Relaxed structures from a DFT study of an O dangling bond (backed by three Hf) near the interface of amorphous HfO2 on monolayer WS2

They can include metastable forms and reference structures, such as a clean host or a free molecule. Learned potentials proposed many of the starting structures, and made any amorphous part.

A periodic cell (H15Hf92O192S64W32, net moment 1 μB), relaxed in HSE06+D3(BJ):
395
Lattice="12.6809 10.9819 0 -12.6808 10.9819 0 0 0 19.6542" pbc="T T T"
S 1.334 1.39 1.527
S -3.419 4.124 1.52
S -0.246 4.125 1.521
S 2.908 4.13 1.548
S -5.027 6.88 1.511
S -1.838 6.868 1.498
S 1.335 6.876 1.516
S 4.478 6.893 1.543
S 7.654 6.88 1.495
S -9.756 9.638 1.524
S -6.609 9.634 1.544
S -3.429 9.645 1.531
S -0.242 9.636 1.498
S 2.919 9.64 1.521
S 6.069 9.636 1.53
S 9.251 9.637 1.49
S -8.195 12.375 1.535
S -5.026 12.37 1.517
S -1.835 12.377 1.542
S 1.328 12.372 1.534
S 4.48 12.378 1.532
S 7.654 12.372 1.504
S 10.848 12.378 1.528
S -6.611 15.113 1.521
S -3.419 15.101 1.52
S -0.247 15.105 1.524
S 6.067 15.116 1.523
S -1.837 17.847 1.487
S 1.336 17.857 1.515
S -0.238 20.617 1.486
S 2.905 15.112 1.552
S 4.478 17.876 1.552
W -1.825 8.704 3.04
W 7.662 8.707 3.042
W -3.437 16.95 3.041
W -1.831 19.689 3.019
W -0.252 0.464 3.066
W -1.837 3.226 3.079
W 1.325 3.213 3.093
W -6.603 5.966 3.074
W -3.435 5.965 3.052
W -0.252 5.962 3.061
W 2.909 5.965 3.086
W 6.081 5.969 3.066
W -8.187 8.718 3.093
W -5.024 8.705 3.067
W 1.332 8.708 3.058
W 4.495 8.719 3.083
W -0.253 11.446 3.079
W -9.776 11.459 3.089
W -6.606 11.461 3.085
W -3.44 11.466 3.072
W 2.905 11.459 3.089
W 6.074 11.461 3.073
W 9.243 11.456 3.051
W -8.185 14.202 3.088
W -5.019 14.204 3.062
W -1.837 14.21 3.085
W 1.323 14.196 3.098
W 4.495 14.201 3.089
W 7.662 14.203 3.057
W -0.254 16.946 3.059
W 2.908 16.947 3.09
W 1.331 19.69 3.055
S 1.307 1.374 4.629
S -3.436 4.142 4.614
S -0.258 4.149 4.628
S 2.917 4.137 4.643
S -5.01 6.879 4.614
S -1.852 6.877 4.589
S 1.326 6.884 4.622
S 4.505 6.883 4.628
S 7.672 6.888 4.601
S -9.783 9.622 4.631
S -6.593 9.627 4.64
S -3.418 9.602 4.577
S -0.249 9.602 4.598
S 2.904 9.62 4.629
S 6.095 9.626 4.623
S 9.262 9.6 4.559
S -8.189 12.374 4.641
S -5.022 12.384 4.626
S -1.858 12.367 4.626
S 1.311 12.357 4.636
S 4.497 12.369 4.638
S 7.663 12.375 4.611
S 10.821 12.359 4.612
S -6.591 15.127 4.62
S -3.437 15.134 4.614
S -0.259 15.137 4.632
S 2.917 15.118 4.647
S 6.091 15.12 4.622
S -1.857 17.868 4.577
S 1.321 17.869 4.621
S 4.501 17.862 4.636
S -0.257 20.584 4.585
H -3.654 10.1 6.696
H 9.017 10.115 6.687
H -1.413 18.412 6.949
H -1.415 7.435 6.959
H -3.695 3.41 7.161
O -10.212 13.013 7.236
O 2.469 13.021 7.25
H -3.683 14.383 7.157
O -0.643 2.574 7.348
O -0.813 10.654 7.279
O 11.869 10.658 7.274
O -0.552 7.518 7.372
O -3.554 10.775 7.37
O 9.126 10.787 7.363
O -0.646 13.55 7.357
O -0.554 18.496 7.369
H -6.394 16.414 7.46
H 6.277 16.412 7.459
O 1.58 4.768 7.632
O -5.971 6.29 7.572
O 6.71 6.296 7.574
Hf -1.981 12.173 7.565
Hf 10.704 12.178 7.558
O 1.577 15.746 7.64
O 3.617 6.625 7.661
O 3.614 17.596 7.669
O -8.396 9.792 7.841
O 4.284 9.803 7.847
O -7.371 14.866 7.816
O 5.308 14.867 7.825
O -3.752 13.79 7.918
O 8.922 13.805 7.927
O -10.797 9.777 7.97
O 1.884 9.781 7.981
Hf 1.026 2.859 8.344
Hf 3.58 4.736 8.301
Hf -9.608 11.501 8.331
Hf 3.071 11.508 8.344
O -7.53 12.07 8.272
O 5.146 12.082 8.288
Hf 3.575 15.708 8.314
O -1.694 5.01 8.353
Hf -0.05 9.289 8.424
Hf 1.019 13.84 8.357
O -1.695 15.988 8.357
Hf -0.051 20.27 8.415
O -5.14 8.972 8.51
O 7.537 8.988 8.502
Hf 0.084 5.825 8.583
Hf -9.454 8.225 8.648
Hf 0.082 16.806 8.586
Hf 3.229 8.23 8.651
Hf -6.115 13.572 8.677
Hf 6.565 13.579 8.693
Hf -6.725 10.21 8.863
Hf 5.953 10.222 8.871
O 1.27 7.522 9.08
O 1.267 18.505 9.079
O 1.036 1.123 9.312
Hf -5.5 7.038 9.281
Hf 7.184 7.059 9.276
O -5.205 11.651 9.27
O 7.472 11.662 9.271
O 1.038 12.101 9.323
O -1.995 8.837 9.428
Hf -3.601 10.048 9.426
Hf 9.078 10.06 9.42
O -2 19.823 9.418
O -3.595 6.43 9.454
O -2.239 11.695 9.46
O 10.439 11.703 9.454
O -3.6 17.407 9.454
O 2.947 3.213 9.598
Hf -3.088 4.408 9.62
O -7.404 8.077 9.59
O 5.278 8.087 9.591
O 2.943 14.191 9.617
O -5.209 15.349 9.583
Hf -3.085 15.384 9.625
O 7.464 15.371 9.595
O 0.542 4.255 9.9
O 0.537 15.237 9.905
O 3.698 5.54 10.19
O 3.699 16.514 10.204
O -9.533 11.159 10.336
O 0.428 9.707 10.379
O 3.154 11.16 10.35
O 0.424 20.694 10.367
O -0.499 6.543 10.469
O -6.746 13.513 10.543
O -0.495 17.526 10.471
O -1.599 3.194 10.6
O 5.935 13.522 10.56
O -1.596 14.17 10.61
O 3.043 8.285 10.774
O -6.912 10.558 10.796
O 5.774 10.566 10.807
O 3.04 19.269 10.77
O -4.245 8.532 10.879
O 8.434 8.538 10.869
Hf -2.479 18.332 10.949
Hf -2.479 7.346 10.96
O -6.209 6.213 11.111
O 6.476 6.21 11.091
O -4.146 13.612 11.054
O 8.527 13.625 11.054
Hf 0.864 7.943 11.197
Hf -11.525 11.509 11.202
Hf 1.161 11.505 11.215
Hf 0.863 18.934 11.197
Hf 4.604 6.974 11.31
O -3.821 10.917 11.336
O 8.851 10.927 11.329
Hf -2.392 12.541 11.346
Hf 10.281 12.552 11.339
Hf 4.6 17.96 11.314
O -2.437 5.34 11.394
Hf -5.595 12.038 11.447
O -2.432 16.324 11.39
Hf 2.947 3.985 11.473
Hf 7.084 12.046 11.463
Hf 2.951 14.964 11.491
Hf -0.496 4.668 11.647
Hf -5.844 15.13 11.574
Hf 6.842 15.137 11.594
Hf -0.497 15.647 11.653
Hf -8.66 10.191 11.876
Hf 4.03 10.19 11.889
O 1.507 5.405 11.983
O 1.502 16.376 11.996
O 1.793 2.297 12.114
O -1.054 8.256 12.147
O 1.791 13.278 12.128
O -1.05 19.245 12.132
O -0.652 0.778 12.207
O -0.648 11.747 12.222
O 4.884 4.233 12.31
O 4.887 15.202 12.334
O -7.487 8.595 12.519
O 5.214 8.592 12.51
O -10.625 10.233 12.501
O 2.067 10.237 12.511
Hf -4.417 9.293 12.789
Hf 8.26 9.293 12.785
O -3.407 7.394 13.021
O 1.518 7.877 13.048
O -3.403 18.38 13.004
O -4.491 4.675 13.079
O -8.142 11.611 13.065
O 4.554 11.6 13.089
O -5.827 13.406 13.067
O 6.863 13.405 13.091
O -4.491 15.653 13.053
O 1.516 18.855 13.053
O 3.764 6.536 13.156
O -5.558 10.863 13.197
O 7.134 10.868 13.214
O 3.759 17.506 13.155
O -2.872 12.672 13.327
O 9.803 12.69 13.321
O -0.37 3.586 13.384
O -0.377 14.57 13.394
O 9.958 9.844 13.512
O -2.727 9.827 13.552
O 2.79 4.023 13.7
O -0.486 6.156 13.677
O 2.782 15.004 13.72
O -0.489 17.142 13.698
Hf 1.793 6.068 14.002
Hf 1.778 17.048 14.009
Hf -1.623 7.944 14.081
Hf 11.183 11.352 14.143
Hf -1.623 18.937 14.064
Hf 1.332 2.599 14.158
O 6.029 5.95 14.212
O -6.654 5.953 14.228
Hf -1.496 11.341 14.162
Hf 1.318 13.582 14.167
Hf -4.139 13.996 14.304
Hf 8.54 14 14.326
Hf -4.62 6.289 14.43
Hf -7.67 7.732 14.357
Hf 5.028 7.737 14.351
O -5.502 8.313 14.415
O 7.185 8.302 14.417
Hf 1.615 9.445 14.403
Hf -4.618 17.261 14.403
Hf 1.605 20.432 14.401
Hf 4.646 4.468 14.461
Hf -6.781 11.878 14.462
Hf 5.912 11.87 14.489
Hf 4.64 15.454 14.473
O -0.42 20.588 14.53
O -0.419 9.586 14.556
O -10.963 11.521 14.688
O 1.706 11.522 14.691
O -9.131 9.082 14.869
O 3.576 9.103 14.858
Hf -1.103 4.789 15.191
O -2.675 6.183 15.165
O -7.883 13.487 15.159
O 4.807 13.49 15.178
Hf -1.121 15.78 15.221
O -2.682 17.177 15.161
O 0.952 4.559 15.337
O -0.226 1.769 15.363
O 1.374 7.533 15.391
O -0.237 12.742 15.374
O 0.937 15.55 15.355
O 1.316 18.512 15.405
O -2.483 3.283 15.48
O 3.45 5.828 15.49
O -2.488 14.262 15.478
O -4.854 15.515 15.528
O 3.441 16.833 15.491
O -4.861 4.539 15.555
O -5.15 12.768 15.557
O 7.546 12.762 15.605
O -6.978 10.302 15.684
O 5.731 10.305 15.723
O 10.018 8.729 15.832
O -2.489 11.521 15.836
O 10.205 11.532 15.825
O -2.71 8.706 15.907
O 2.279 2.595 16.124
O 2.267 13.576 16.133
O -0.676 6.533 16.447
O -7.449 7.805 16.39
O 5.24 7.783 16.389
O 7.864 6.922 16.488
O -4.834 6.953 16.511
O -0.737 17.515 16.52
Hf -5.628 8.91 16.598
O -7.38 15.49 16.617
O 5.288 15.509 16.628
Hf 7.055 8.841 16.651
O -11.042 9.671 16.664
O 1.661 9.672 16.658
Hf -11.382 11.71 16.733
Hf 1.29 11.704 16.735
Hf -8.796 9.504 16.872
Hf 3.898 9.514 16.869
Hf -1.44 2.096 17.051
Hf -2.48 7.118 17.143
Hf -1.452 13.066 17.061
Hf -8.435 13.442 17.12
Hf 4.236 13.442 17.132
Hf -2.558 18.159 17.123
O -0.835 4.083 17.174
O -4.599 10.509 17.186
O 8.105 10.489 17.204
O -0.845 15.05 17.186
Hf 1.244 3.987 17.306
Hf 0.851 7.722 17.264
O -9.332 11.515 17.322
O 3.347 11.518 17.323
Hf 1.228 14.962 17.319
Hf 0.811 18.703 17.272
Hf -5.483 5.102 17.357
Hf -2.406 10.18 17.378
Hf 10.293 10.189 17.352
O -0.6 11.108 17.432
O 12.093 11.124 17.437
Hf -5.465 16.04 17.35
Hf 3.82 5.991 17.462
Hf -4.921 12.529 17.524
Hf 3.799 16.977 17.466
Hf 7.75 12.581 17.579
O 3.07 7.913 17.82
O 3.047 18.897 17.828
O 1.655 5.92 17.869
O -6.863 12.565 17.945
O 1.628 16.908 17.864
O 0.569 2.222 18.027
O -1.033 8.453 17.959
O 5.803 12.566 17.969
O 0.559 13.189 18.035
O -1.145 19.468 17.977
O 3.265 3.999 18.062
O -4.813 14.415 18.146
O 3.25 14.987 18.068
O -3.51 5.665 18.248
O 8.773 8.747 18.157
O 5.625 9.428 18.179
O -7.041 9.452 18.163
O -2.929 12.237 18.215
O 9.745 12.275 18.199
O 7.812 14.439 18.183
O -3.653 8.52 18.304
O -3.553 16.726 18.292
O -7.019 6.102 18.546
O 5.686 6.07 18.538
H -6.857 10.322 18.535
H 5.821 10.284 18.574
H -3.142 4.885 18.667
H -3.161 15.995 18.774
H 5.861 6.812 19.12
H -6.863 6.884 19.079
H -3.74 8.388 19.248

A periodic cell (H15Hf92O192S64W32, charge -1), relaxed in HSE06+D3(BJ):
395
Lattice="12.6809 10.9819 0 -12.6808 10.9819 0 0 0 19.6542" pbc="T T T"
S 1.28 1.377 1.523
S -3.473 4.113 1.521
S -0.301 4.114 1.521
S 2.854 4.115 1.544
S -5.077 6.869 1.513
S -1.892 6.858 1.507
S 1.28 6.865 1.516
S 4.425 6.878 1.537
S 7.605 6.865 1.491
S -9.809 9.625 1.518
S -6.659 9.62 1.543
S -0.301 9.625 1.507
S 2.863 9.626 1.521
S 6.015 9.621 1.527
S 9.195 9.625 1.483
S -8.244 12.36 1.533
S -5.074 12.356 1.526
S 1.271 12.356 1.537
S 4.427 12.362 1.528
S 7.602 12.359 1.503
S 10.794 12.365 1.527
S -6.66 15.095 1.521
S -3.473 15.084 1.524
S -0.304 15.088 1.526
S 2.85 15.096 1.547
S 6.015 15.102 1.519
S -1.891 17.832 1.481
S 1.282 17.842 1.509
S 4.427 17.86 1.546
S -0.293 20.606 1.479
S -3.487 9.638 1.551
S -1.89 12.362 1.555
W 7.609 8.694 3.038
W 9.19 11.442 3.05
W -3.488 16.936 3.04
W -1.886 19.676 3.012
W 1.277 19.677 3.048
W -0.304 0.45 3.063
W -1.89 3.213 3.079
W 1.272 3.199 3.09
W -0.305 5.949 3.064
W -6.655 5.952 3.071
W -3.488 5.952 3.057
W 2.857 5.951 3.082
W 6.029 5.955 3.062
W -8.241 8.704 3.088
W -5.08 8.691 3.074
W -1.879 8.692 3.053
W 1.278 8.695 3.062
W 4.442 8.704 3.08
W -9.828 11.446 3.084
W -6.659 11.446 3.087
W -0.305 11.433 3.089
W 2.852 11.445 3.089
W 6.022 11.446 3.07
W -3.492 11.455 3.089
W -8.238 14.188 3.085
W -5.072 14.191 3.069
W -1.89 14.198 3.092
W 1.27 14.182 3.098
W 4.442 14.187 3.084
W 7.609 14.189 3.057
W -0.308 16.933 3.055
W 2.854 16.933 3.083
S 1.256 1.36 4.627
S -3.489 4.126 4.615
S -0.309 4.134 4.628
S 2.864 4.123 4.639
S -5.067 6.863 4.617
S -1.904 6.861 4.598
S 1.276 6.868 4.622
S 4.452 6.868 4.623
S 7.619 6.875 4.596
S -9.838 9.607 4.625
S -6.652 9.612 4.642
S -3.476 9.586 4.59
S -0.299 9.588 4.607
S 2.854 9.606 4.63
S 6.042 9.611 4.621
S 9.208 9.586 4.555
S 1.264 12.346 4.641
S 10.77 12.345 4.61
S -8.244 12.36 4.639
S -5.081 12.371 4.636
S -1.906 12.357 4.638
S 4.446 12.356 4.635
S 7.61 12.36 4.61
S -6.647 15.116 4.62
S -3.49 15.125 4.619
S -0.309 15.128 4.633
S 2.866 15.106 4.643
S 6.036 15.105 4.619
S 4.446 17.848 4.63
S -1.909 17.858 4.574
S 1.269 17.856 4.615
S -0.312 20.569 4.578
H -3.648 10.093 6.699
H 9.023 10.119 6.684
H -1.409 7.435 6.984
H -1.429 18.405 6.965
H -3.676 3.42 7.161
O -10.204 13.007 7.228
O 2.474 13.014 7.25
H -3.672 14.378 7.161
O -0.624 2.575 7.341
O -0.793 10.651 7.29
O 11.884 10.66 7.266
O -0.538 7.517 7.38
O -3.537 10.767 7.373
O 9.143 10.791 7.358
O -0.636 13.546 7.36
O -0.559 18.49 7.364
H -6.379 16.42 7.482
H 6.284 16.414 7.454
O 1.601 4.772 7.636
O -5.959 6.29 7.561
O 6.717 6.306 7.594
Hf -1.968 12.167 7.571
Hf 10.72 12.181 7.555
O 1.582 15.739 7.64
O 3.636 6.635 7.668
O 3.619 17.591 7.663
O -8.386 9.789 7.83
O -7.357 14.868 7.819
O 5.314 14.869 7.82
O 4.299 9.8 7.853
O -3.744 13.781 7.918
O 8.939 13.811 7.924
O -10.79 9.776 7.96
O 1.902 9.775 7.99
Hf 1.045 2.862 8.342
Hf 3.599 4.747 8.314
Hf -9.598 11.497 8.323
Hf 3.083 11.503 8.347
O -7.518 12.066 8.265
O 5.156 12.086 8.284
Hf 3.58 15.704 8.314
O -1.675 5.005 8.362
Hf -0.029 9.286 8.437
Hf 1.028 13.834 8.365
O -1.697 15.986 8.351
Hf -0.046 20.265 8.409
O -5.126 8.964 8.508
O 7.546 8.998 8.501
Hf 0.102 5.824 8.592
Hf -9.449 8.224 8.636
Hf 0.084 16.8 8.585
Hf 3.255 8.228 8.676
Hf -6.104 13.569 8.679
Hf 6.579 13.585 8.689
Hf -6.714 10.201 8.857
Hf 5.965 10.232 8.877
O 1.292 7.517 9.09
O 1.27 18.505 9.065
O 1.049 1.128 9.309
Hf -5.486 7.024 9.279
Hf 7.192 7.076 9.295
O -5.195 11.646 9.267
O 7.486 11.673 9.26
O 1.052 12.095 9.331
O -1.98 8.836 9.432
Hf -3.589 10.042 9.429
Hf 9.091 10.066 9.42
O 10.458 11.706 9.448
O -1.991 19.827 9.412
O -3.577 6.431 9.454
O -2.227 11.689 9.464
O -3.595 17.408 9.463
O 2.966 3.218 9.597
Hf -3.076 4.405 9.629
O -7.393 8.073 9.574
O 5.29 8.096 9.616
O 2.948 14.188 9.617
O -5.199 15.342 9.587
Hf -3.078 15.386 9.632
O 7.471 15.392 9.585
O 0.568 4.257 9.908
O 0.535 15.234 9.9
O 3.715 5.55 10.199
O 3.712 16.508 10.2
O 3.173 11.147 10.348
O -9.523 11.158 10.326
O 0.45 9.698 10.389
O 0.434 20.698 10.354
O -0.486 6.541 10.473
O -6.741 13.51 10.544
O -0.487 17.524 10.465
O -1.576 3.198 10.598
O 5.948 13.532 10.55
O -1.591 14.169 10.613
O 3.061 8.27 10.802
O -6.901 10.549 10.787
O 5.796 10.582 10.811
O 3.048 19.27 10.751
O -4.232 8.528 10.88
O 8.443 8.546 10.866
Hf -2.465 7.345 10.966
O 8.55 13.646 11.026
Hf -2.469 18.334 10.957
O -6.203 6.222 11.109
O 6.492 6.214 11.102
O -4.137 13.603 11.053
Hf 0.884 7.931 11.21
Hf -11.52 11.513 11.2
Hf 1.18 11.497 11.225
Hf 0.864 18.938 11.188
O -3.81 10.913 11.336
O 8.865 10.94 11.319
Hf -2.378 12.537 11.349
Hf 10.3 12.556 11.336
Hf 4.605 17.965 11.301
O -2.421 5.339 11.4
Hf 4.618 6.963 11.362
Hf -5.587 12.035 11.443
O -2.421 16.324 11.393
Hf 2.957 3.988 11.477
Hf 7.103 12.06 11.464
Hf 2.967 14.96 11.497
Hf -5.835 15.13 11.579
Hf 6.851 15.146 11.592
Hf -0.478 4.669 11.655
Hf -0.487 15.646 11.663
Hf -8.653 10.195 11.868
Hf 4.055 10.19 11.895
O 1.529 5.421 11.987
O 1.514 16.365 11.989
O 1.808 2.298 12.11
O -1.039 8.256 12.146
O 1.816 13.269 12.131
O -1.033 19.246 12.124
O -0.642 0.783 12.2
O -0.632 11.742 12.219
O 4.895 4.266 12.308
O 4.899 15.203 12.332
O -7.491 8.594 12.513
O 5.254 8.605 12.513
O -10.617 10.232 12.488
O 2.094 10.237 12.521
Hf -4.402 9.298 12.788
Hf 8.27 9.296 12.79
O -3.39 7.401 13.025
O -8.131 11.63 13.036
O -4.484 15.651 13.05
O -3.383 18.38 12.993
O 1.533 18.85 13.034
O -4.485 4.705 13.074
O 1.531 7.876 13.06
O 4.579 11.608 13.082
O -5.818 13.406 13.062
O 6.884 13.431 13.059
O 3.765 17.498 13.137
O 3.799 6.557 13.219
O -5.554 10.862 13.187
O 7.16 10.887 13.217
O -2.857 12.668 13.326
O 9.809 12.706 13.307
O -0.352 3.584 13.381
O -0.358 14.554 13.388
O 9.97 9.847 13.496
O -2.717 9.829 13.56
O 2.806 4.024 13.697
O -0.47 6.155 13.686
O 2.795 15.004 13.72
O -0.476 17.125 13.682
Hf 1.815 6.07 14.019
Hf 1.778 17.047 14.005
Hf -1.601 7.948 14.082
Hf -1.611 18.932 14.073
Hf 1.348 2.594 14.162
O -6.642 5.957 14.23
O 6.045 5.975 14.237
Hf -1.48 11.342 14.168
Hf 11.177 11.357 14.15
Hf 1.334 13.579 14.171
Hf -7.684 7.72 14.344
Hf -4.124 13.994 14.302
Hf 8.553 14.03 14.31
Hf -4.605 6.311 14.441
Hf 5.122 7.8 14.395
O -5.501 8.321 14.406
O 7.241 8.313 14.423
Hf 1.64 9.442 14.416
Hf -6.78 11.895 14.444
Hf -4.594 17.265 14.414
Hf 1.605 20.428 14.388
Hf 4.655 4.5 14.481
O -0.395 9.594 14.54
Hf 5.928 11.861 14.501
Hf 4.653 15.453 14.475
O -0.408 20.601 14.501
O -10.945 11.517 14.682
O 1.734 11.519 14.701
O -9.129 9.082 14.855
O 3.589 9.076 14.87
O -2.671 17.16 15.144
Hf -1.088 4.784 15.204
O -2.651 6.2 15.173
O -7.876 13.496 15.153
O 4.809 13.489 15.172
Hf -1.114 15.786 15.235
O 0.964 4.545 15.34
O -0.216 1.759 15.356
O 1.374 7.529 15.398
O -0.22 12.732 15.374
O 0.949 15.541 15.354
O 1.309 18.515 15.383
O -2.475 3.291 15.47
O 3.426 5.783 15.537
O -5.129 12.741 15.541
O -2.476 14.254 15.484
O -4.857 15.493 15.518
O 3.45 16.846 15.478
O -4.831 4.577 15.56
O 7.517 12.841 15.566
O -6.984 10.314 15.659
O 5.702 10.293 15.703
O -2.472 11.512 15.843
O 10.19 11.549 15.815
O -2.608 19.694 15.799
O -2.628 8.705 15.916
O 2.285 2.58 16.125
O 2.282 13.575 16.135
O -7.464 7.803 16.381
O 5.296 7.806 16.425
O -0.64 6.489 16.489
O 7.878 6.893 16.488
O -4.817 7.006 16.53
O -0.722 17.495 16.507
Hf -5.668 8.928 16.565
O -11.047 9.66 16.649
O -7.369 15.485 16.62
O 5.297 15.519 16.618
O 1.695 9.665 16.667
Hf -11.407 11.691 16.728
Hf 1.323 11.697 16.743
Hf 7.166 8.876 16.769
Hf -8.822 9.497 16.864
Hf 3.944 9.505 16.874
Hf -1.446 2.066 17.054
O 8.075 10.618 17.079
Hf -1.432 13.054 17.06
Hf -8.434 13.412 17.113
Hf 4.25 13.445 17.128
O -0.821 4.051 17.178
Hf -2.428 7.118 17.157
O -4.574 10.454 17.204
O -0.833 15.034 17.197
Hf -2.583 18.151 17.169
Hf 1.253 3.966 17.311
Hf 0.898 7.703 17.284
Hf 10.203 10.154 17.346
O -9.345 11.501 17.325
O 3.368 11.521 17.335
Hf 1.24 14.959 17.32
Hf -5.444 16.017 17.346
Hf 0.781 18.692 17.265
Hf -5.475 5.124 17.361
Hf -2.361 10.165 17.39
O -0.571 11.103 17.44
O 12.059 11.109 17.422
Hf 3.839 5.958 17.49
Hf -4.906 12.49 17.506
Hf 7.758 12.595 17.533
Hf 3.799 16.986 17.46
O 3.105 7.894 17.828
O 3.05 18.897 17.835
O 1.686 5.889 17.904
O -6.855 12.509 17.915
O 1.637 16.901 17.868
O 0.583 2.197 18.035
O -0.944 8.445 17.966
O 5.814 12.566 17.965
O 0.583 13.183 18.041
O -1.086 19.452 17.975
O 3.284 3.957 18.08
O 8.918 8.592 18.09
O -7.064 9.483 18.142
O -4.836 14.365 18.14
O 3.265 14.99 18.066
O -3.483 5.667 18.237
O 5.675 9.504 18.201
O -2.913 12.225 18.214
O 9.73 12.31 18.208
O 7.787 14.476 18.194
O -3.497 16.594 18.241
O -3.495 8.524 18.384
O -7.024 6.121 18.547
H -6.892 10.377 18.467
H 5.834 10.405 18.511
H -3.132 4.859 18.617
O 5.714 6.031 18.558
H -3.096 15.815 18.629
H -6.869 6.92 19.056
H 5.901 6.751 19.163
H -3.445 8.361 19.326
